Relaxed structures: ZnSe0.4375Te0.5625/CdS on InP(001)

Each layer is strained to the substrate's lattice, and an alloy is one quasirandom cell.

A superlattice of the two layers (Cd24S24Se9Te15Zn24), relaxed in r2SCAN:
96
Lattice="8.3226 0 0 0 8.3226 0 0 0 35.189" pbc="T T T"
Zn 8.318 4.18 0.617
Zn 0.07 0.009 0.696
Zn 4.087 0.023 0.731
Zn 4.174 4.133 0.657
Se 2.062 0.021 2.145
Te 6.255 0.012 2.204
Te 6.262 4.142 2.206
Te 2.067 4.15 2.16
Zn 1.997 1.991 3.633
Zn 2.065 6.344 3.567
Zn 6.223 6.241 3.737
Zn 6.332 2.07 3.799
Se 0.059 2.063 5.166
Te 4.106 2.067 5.191
Te 0.043 6.247 5.202
Te 4.088 6.253 5.213
Zn 0.088 0.103 6.647
Zn 0.089 4.046 6.641
Zn 4.049 0.011 6.773
Zn 4.027 4.147 6.757
Te 6.269 0.035 8.146
Se 2.031 0.027 8.156
Se 2.024 4.122 8.164
Te 6.258 4.128 8.155
Zn 1.987 6.239 9.469
Zn 2.055 2.069 9.557
Zn 6.352 6.258 9.655
Zn 6.231 2.065 9.756
Se 4.088 2.044 10.994
Se 0.045 2.064 11.001
Se 0.064 6.267 11.006
Te 4.111 6.251 11.007
Zn 0.03 4.163 12.305
Zn 0.094 0.014 12.396
Zn 4.129 4.037 12.404
Zn 4.037 0.094 12.5
Se 2.033 0.044 13.928
Te 6.262 0.032 13.887
Te 2.045 4.124 13.94
Te 6.272 4.113 13.882
Zn 2.068 6.342 15.321
Zn 6.22 6.232 15.384
Zn 1.975 1.988 15.463
Zn 6.378 2.069 15.515
Se 0.027 2.055 16.945
Te 4.163 2.059 16.911
Te 0.001 6.259 16.904
Te 4.131 6.262 16.912
Cd 0.023 4.092 18.634
Cd 8.321 0.06 18.681
Cd 4.147 4.153 18.724
Cd 4.173 0.006 18.768
S 6.271 4.147 20.125
S 2.061 0.015 20.172
S 6.272 0.015 20.182
S 2.059 4.146 20.161
Cd 2.084 2.083 21.638
Cd 6.253 2.1 21.63
Cd 2.068 6.239 21.601
Cd 6.268 6.226 21.594
S 4.17 6.24 23.031
S 0.005 2.086 23.084
S 4.171 2.085 23.072
S 0.005 6.24 23.072
Cd 0.011 4.167 24.529
Cd 4.169 4.176 24.51
Cd 0.009 8.321 24.522
Cd 4.17 8.311 24.503
S 2.094 0.001 25.967
S 6.245 0.001 25.963
S 2.095 4.166 25.968
S 6.246 4.166 25.964
Cd 2.088 2.084 27.419
Cd 6.25 2.083 27.412
Cd 2.089 6.244 27.421
Cd 6.249 6.245 27.415
S 0.005 2.089 28.871
S 4.172 2.091 28.866
S 0.005 6.239 28.865
S 4.172 6.24 28.867
Cd 4.171 0.004 30.305
Cd 4.183 4.165 30.327
Cd 8.315 4.168 30.332
Cd 0.006 8.322 30.312
S 2.09 4.173 31.762
S 6.246 4.173 31.807
S 2.091 8.32 31.752
S 6.246 8.319 31.757
Cd 2.081 2.084 33.19
Cd 6.247 2.061 33.223
Cd 2.109 6.249 33.218
Cd 6.225 6.271 33.252
S 0.016 2.071 34.667
S 4.15 2.058 34.671
S 0.018 6.276 34.665
S 4.152 6.261 34.723
